Relaxed point defects in Hg2ZnCdSe4 (I-42m)

Each is one defect in a periodic cell, named by the atoms that it adds and removes. Nearby atoms may have rearranged, and its site needn't be the most stable one. Unless it was free, the lattice is the bulk crystal's, which may come from another functional.

One interstitial Cd atom (Cd13Hg24Se48Zn12, charge +2), relaxed in r2SCAN:
97
Lattice="-9.0667 -9.0667 -6.0172 9.0667 -9.0667 -6.0172 6.0445 -6.0445 12.0343" pbc="T T T"
Se 1.399 -16.694 -10.626
Hg -0.034 -15.113 -9.002
Se 1.584 -13.694 -7.435
Zn 2.944 -15.121 -6.01
Cd -0.029 -12.122 -6.031
Cd 6.041 -11.945 -6.011
Se 1.601 -10.515 -4.658
Se 4.429 -19.771 -4.577
Se 1.588 -16.563 -4.598
Se -1.604 -13.719 -4.618
Se -4.403 -10.55 -4.646
Se 7.67 -10.475 -4.575
Se -1.561 -7.687 -4.633
Se 4.442 -7.643 -4.613
Se 4.402 -13.633 -4.548
Hg -6.227 -9.329 -3.232
Hg -3.024 -6.04 -3.219
Hg 2.981 -18.174 -3.009
Hg -0.045 -15.164 -3.027
Hg -3.014 -12.149 -3.003
Hg 9.089 -12.091 -3.003
Hg 0.035 -9.102 -3.027
Hg 6.048 -9.03 -3.028
Hg 3.041 -6.082 -2.973
Hg 6.056 -15.14 -2.795
Hg 2.823 -11.879 -2.786
Se -4.667 -7.546 -1.468
Se -1.374 -4.57 -1.455
Se 4.57 -16.761 -1.389
Se 1.401 -13.584 -1.403
Se 7.504 -13.491 -1.381
Se -1.389 -10.718 -1.447
Se 10.66 -10.678 -1.372
Se 4.657 -10.645 -1.392
Se 1.431 -7.513 -1.41
Se 7.466 -7.49 -1.399
Se 4.634 -4.647 -1.419
Zn 6.023 -18.152 0.023
Cd 3.01 -15.138 0.034
Cd 9.061 -15.134 0.025
Zn -0.022 -12.158 0
Zn 6.035 -12.108 0.027
Cd -3.017 -9.24 -0.014
Cd 3.034 -9.077 0.017
Cd 9.047 -9.075 0.017
Cd -3.022 -6.061 0.003
Zn 0.08 -6.071 0.012
Zn 6.035 -6.076 0
Cd 3.035 -3.078 -0.019
Se 4.611 -19.578 1.42
Se 1.407 -16.735 1.416
Se 7.448 -16.716 1.401
Se -1.429 -13.575 1.408
Se 4.613 -13.538 1.406
Se 10.651 -13.52 1.4
Se 1.424 -10.7 1.374
Se 7.464 -10.68 1.411
Se 4.631 -7.502 1.417
Se 1.432 -4.625 1.424
Se -1.378 -7.561 1.469
Hg 3.016 -18.141 3.002
Hg 9.015 -18.115 3.023
Hg 0.016 -15.139 3.029
Hg 6.04 -15.118 3.014
Hg 12.073 -15.068 3.02
Hg -3.015 -12.154 2.981
Hg 3.026 -12.111 2.99
Hg 9.057 -12.1 3.001
Hg 6.047 -9.106 3.017
Hg 3.057 -6.055 2.975
Hg 0.197 -9.327 3.232
Se 4.446 -16.553 4.596
Se 10.467 -16.519 4.578
Se 1.594 -13.687 4.604
Se 7.637 -13.694 4.597
Se 13.674 -13.687 4.614
Se -1.647 -10.547 4.631
Se 4.423 -10.507 4.599
Se 10.479 -10.522 4.608
Se 7.632 -7.68 4.613
Se 1.612 -7.615 4.608
Se 4.439 -4.469 4.604
Zn 3.028 -15.115 5.982
Zn 9.077 -15.088 6.003
Zn 15.09 -15.096 6.008
Cd -0.004 -12.113 6.022
Cd 6.034 -12.095 5.977
Cd 12.084 -12.09 6.023
Zn 3.012 -9.081 5.997
Zn 9.068 -9.098 6.014
Cd 6.028 -6.08 5.992
Zn 3.038 -3.056 6.027
Se 7.662 -10.555 7.414
Se 1.542 -10.454 7.409
Se 4.393 -7.626 7.416
Hg 6.239 -8.855 8.797
Se 7.472 -7.484 10.66

One Zn vacancy (Cd12Hg24Se48Zn11, charge -2), relaxed in r2SCAN:
95
Lattice="-9.0667 -9.0667 -6.0172 9.0667 -9.0667 -6.0172 6.0445 -6.0445 12.0343" pbc="T T T"
Se 1.314 -16.813 -10.779
Hg 0.133 -15.221 -9.114
Se 1.586 -13.692 -7.441
Zn -3.003 -15.128 -6.056
Zn 3.025 -15.109 -6.037
Cd -0.006 -12.099 -6.025
Zn -3.062 -9.087 -6.009
Zn 3.06 -9.073 -6.021
Cd 6.087 -12.038 -5.949
Se 7.739 -10.398 -4.753
Se 4.454 -19.747 -4.609
Se 1.591 -16.549 -4.627
Se -1.606 -13.693 -4.607
Se 4.448 -13.684 -4.616
Se -4.494 -10.491 -4.6
Se 1.601 -10.497 -4.615
Se 4.479 -7.661 -4.605
Se -1.616 -7.648 -4.605
Hg 8.918 -11.989 -3.083
Hg 6.154 -9.205 -3.095
Hg -6.165 -8.935 -3.097
Hg 3.02 -18.152 -3.025
Hg -0.003 -15.134 -3.016
Hg 6.041 -15.109 -3.005
Hg -3.072 -12.081 -3.026
Hg 3.037 -12.09 -3.001
Hg -0.001 -9.069 -3.008
Hg 3.054 -6.068 -3.039
Hg -3.014 -6.012 -2.976
Se 10.655 -10.667 -1.462
Se 7.466 -7.472 -1.466
Se 4.612 -16.721 -1.407
Se 1.418 -13.52 -1.409
Se 7.473 -13.515 -1.403
Se -1.433 -10.681 -1.412
Se 4.629 -10.654 -1.408
Se -4.628 -7.488 -1.418
Se 1.42 -7.454 -1.411
Se -1.417 -4.58 -1.415
Se 4.608 -4.62 -1.409
Cd 9.062 -9.069 -0.066
Cd 2.965 -2.98 -0.078
Zn 6.032 -18.181 0.006
Cd 3.016 -15.12 0.004
Cd 9.068 -15.128 -0.001
Zn -0.029 -12.116 0.024
Zn 6.034 -12.102 0.008
Zn 12.06 -12.06 -0.019
Cd -3.023 -9.072 0.001
Cd 3.016 -9.061 -0.005
Zn -0.006 -6.001 0.002
Se 4.619 -19.604 1.412
Se 1.414 -16.705 1.415
Se 7.466 -16.729 1.406
Se 4.606 -13.519 1.422
Se 10.663 -13.519 1.4
Se 1.418 -10.667 1.41
Se 7.473 -10.657 1.395
Se -1.42 -7.468 1.409
Se 4.619 -7.459 1.403
Se 1.404 -4.58 1.419
Se -1.424 -13.519 1.464
Hg 3.026 -18.175 2.975
Hg 9.103 -18.12 3.034
Hg 6.05 -15.13 3.011
Hg 2.974 -12.12 3.044
Hg 9.073 -12.089 2.995
Hg -0.034 -9.096 3.043
Hg 6.045 -9.062 3.007
Hg 2.995 -6.005 2.988
Hg -0.114 -15.261 3.095
Hg 12.185 -14.954 3.086
Hg -3.157 -12.201 3.095
Se 4.429 -16.548 4.603
Se 10.527 -16.522 4.598
Se 1.554 -13.714 4.609
Se 7.646 -13.688 4.608
Se -1.619 -10.533 4.607
Se 4.442 -10.493 4.607
Se 10.491 -10.498 4.608
Se 1.608 -7.65 4.604
Se 7.63 -7.635 4.626
Se 4.444 -4.454 4.627
Se 13.777 -13.786 4.755
Cd 12.125 -12.142 5.945
Cd 6.036 -12.097 6.023
Zn 9.066 -9.075 6.023
Cd -0.05 -12.142 6.093
Zn 3.048 -9.046 6.055
Cd 6.034 -6.042 6.083
Se 1.593 -10.498 7.419
Se 7.634 -10.496 7.429
Se 4.445 -7.64 7.489
Hg 6.188 -8.965 9.103
Se 7.357 -7.372 10.775

One Cd vacancy (Cd11Hg24Se48Zn12, charge -2), relaxed in r2SCAN:
95
Lattice="-9.0667 -9.0667 -6.0172 9.0667 -9.0667 -6.0172 6.0445 -6.0445 12.0343" pbc="T T T"
Se 1.41 -16.707 -10.57
Hg -0.138 -15.221 -8.894
Se 1.586 -13.697 -7.428
Zn 2.977 -15.151 -5.958
Cd -0.002 -12.106 -6.013
Cd 6.057 -12.065 -5.971
Zn -3.052 -9.077 -5.999
Zn 9.057 -9.062 -5.968
Se 1.463 -16.669 -4.839
Se 4.419 -19.73 -4.618
Se -1.594 -13.703 -4.615
Se 4.443 -13.691 -4.607
Se -4.485 -10.473 -4.58
Se 1.604 -10.487 -4.62
Se 7.644 -10.488 -4.555
Se -1.604 -7.636 -4.611
Se 4.474 -7.646 -4.597
Hg 2.898 -18.001 -3.141
Hg 0.13 -15.231 -3.146
Hg 6.044 -15.092 -2.973
Hg -3.022 -12.119 -3.043
Hg 3.046 -12.079 -2.985
Hg 0.006 -9.071 -3.014
Hg -3.056 -6.063 -2.978
Hg 3.025 -6.047 -3.026
Hg 9.206 -11.986 -2.898
Hg -6.18 -9.207 -2.89
Hg 6.157 -8.921 -2.901
Se 4.588 -16.745 -1.435
Se 1.398 -13.54 -1.449
Se 7.471 -13.497 -1.41
Se -1.438 -10.663 -1.42
Se 4.641 -10.657 -1.415
Se -4.65 -7.482 -1.414
Se 1.423 -7.466 -1.405
Se -1.433 -4.614 -1.404
Se 4.605 -4.608 -1.418
Se 10.52 -10.539 -1.194
Se 7.584 -7.593 -1.193
Zn 12.044 -12.051 -0.082
Zn 6.074 -6.077 -0.069
Cd 3 -21.126 -0.026
Zn 6.019 -18.151 -0.005
Cd 3.016 -15.115 -0.033
Cd 9.059 -15.091 -0.002
Zn -0.002 -12.104 -0.024
Cd -3.056 -9.071 -0.006
Cd 3.051 -9.072 -0.004
Zn -0.009 -6.042 0.02
Cd 3.013 -3.024 0.015
Zn 6.076 -12.059 0.067
Se 7.594 -10.548 1.189
Se 4.631 -19.589 1.426
Se 1.418 -16.71 1.397
Se 7.46 -16.713 1.4
Se -1.434 -13.526 1.396
Se 4.606 -13.531 1.408
Se 10.652 -13.495 1.4
Se 1.424 -10.675 1.397
Se -1.444 -7.479 1.411
Se 4.641 -7.484 1.405
Se 1.401 -4.606 1.432
Hg 8.933 -11.976 2.888
Hg 6.172 -9.208 2.888
Hg 3.028 -18.142 2.987
Hg 9.046 -18.148 3.025
Hg -0.013 -15.122 3.002
Hg 6.047 -15.111 3.018
Hg 12.065 -15.08 2.985
Hg -3.064 -12.085 2.979
Hg 3.025 -12.097 3.014
Hg -0.009 -9.081 3.004
Hg 3.047 -6.07 2.974
Se 4.433 -16.535 4.614
Se 10.499 -16.537 4.606
Se 1.578 -13.685 4.612
Se 7.661 -13.666 4.586
Se 13.684 -13.692 4.618
Se -1.605 -10.512 4.606
Se 4.466 -10.48 4.576
Se 10.486 -10.49 4.557
Se 1.585 -7.642 4.6
Se 7.647 -7.649 4.553
Se 4.441 -4.455 4.596
Zn 9.083 -15.087 6.012
Cd 6.037 -12.095 5.998
Zn 3.023 -9.08 5.995
Zn 9.068 -9.071 5.97
Cd 6.056 -6.074 5.968
Cd -0.035 -12.11 6.057
Se 1.598 -10.491 7.42
Se 7.636 -10.49 7.412
Se 4.443 -7.644 7.416
Hg 6.038 -9.067 9.023
Se 7.457 -7.466 10.634

One Hg vacancy (Cd12Hg23Se48Zn12, charge -2), relaxed in r2SCAN:
95
Lattice="-9.0667 -9.0667 -6.0172 9.0667 -9.0667 -6.0172 6.0445 -6.0445 12.0343" pbc="T T T"
Se 1.204 -16.537 -10.506
Se 1.42 -13.899 -7.551
Se -1.427 -16.329 -7.545
Se 1.592 -19.682 -7.43
Se -4.419 -13.676 -7.437
Cd -0.086 -18.046 -6.105
Zn 2.962 -15.025 -6.08
Cd 0.077 -12.182 -6.112
Cd -6.014 -12.105 -6.026
Cd 6.049 -12.051 -6.007
Zn -3.028 -9.105 -6.019
Zn 3.051 -9.063 -6.009
Zn -8.984 -9.023 -5.951
Se 4.44 -19.731 -4.603
Se 1.592 -16.529 -4.627
Se -1.603 -13.685 -4.622
Se 4.443 -13.673 -4.621
Se -4.489 -10.462 -4.581
Se 1.592 -10.512 -4.637
Se 7.628 -10.463 -4.597
Se 4.491 -7.655 -4.611
Se -1.611 -7.644 -4.607
Hg -6.202 -8.92 -3.143
Hg 2.989 -18.107 -3.024
Hg 0 -15.106 -3.044
Hg 6.018 -15.101 -3.006
Hg -3.032 -12.093 -3.049
Hg 3.041 -12.066 -3.01
Hg 9.067 -12.037 -3.003
Hg 0.009 -9.087 -3.032
Hg 3.086 -6.057 -3.013
Hg -3.074 -6.041 -3.015
Hg 6.182 -8.914 -2.874
Se 1.444 -19.569 -1.391
Se -1.427 -16.701 -1.411
Se 4.608 -16.713 -1.401
Se 1.425 -13.508 -1.414
Se 7.467 -13.508 -1.408
Se -1.438 -10.663 -1.411
Se 4.646 -10.641 -1.427
Se -4.658 -7.475 -1.42
Se 1.427 -7.474 -1.423
Se -1.441 -4.624 -1.413
Zn 6.103 -6.118 -0.065
Zn 0.006 -18.132 0
Cd 3.009 -15.116 0.007
Cd 9.034 -15.131 0.027
Zn -0.009 -12.089 0
Zn 6.03 -12.087 0.01
Zn 12.058 -12.058 -0.016
Cd -3.055 -9.052 -0.023
Cd 3.028 -9.078 -0.009
Zn -0.003 -6.049 -0.001
Cd 3.109 -21.08 0.091
Zn 5.953 -18.194 0.065
Se 1.448 -16.738 1.428
Se 7.469 -16.743 1.422
Se -1.43 -13.519 1.417
Se 4.616 -13.525 1.427
Se 10.658 -13.517 1.401
Se 1.422 -10.66 1.413
Se 7.479 -10.65 1.397
Se -1.435 -7.471 1.408
Se 4.623 -7.476 1.4
Se 1.415 -4.612 1.412
Se 4.825 -19.734 1.532
Hg 3.176 -18.269 2.874
Hg 6.039 -15.175 3.027
Hg 0.02 -15.131 3.006
Hg 12.077 -15.1 3.049
Hg -3.043 -12.091 3.041
Hg 3.004 -12.108 3.022
Hg 9.073 -12.077 3.01
Hg -0.041 -9.088 3.033
Hg 6.042 -9.075 3.007
Hg 3.017 -6.056 3.001
Hg 8.927 -18.288 3.144
Se 4.432 -16.582 4.614
Se 10.454 -16.567 4.581
Se -1.588 -16.538 4.62
Se 1.575 -13.686 4.634
Se 7.641 -13.692 4.602
Se 13.685 -13.697 4.628
Se -1.612 -10.499 4.631
Se 4.44 -10.495 4.615
Se 1.589 -7.643 4.611
Se 4.434 -4.44 4.61
Cd 6.047 -12.101 6.022
Zn 2.995 -9.084 6.043
Cd 6.028 -6.044 6.019
Cd -0.095 -12.175 6.11
Se 1.548 -10.491 7.427
Se 7.646 -10.501 7.432
Se 4.435 -7.645 7.433
Hg 6.052 -9.063 9.037
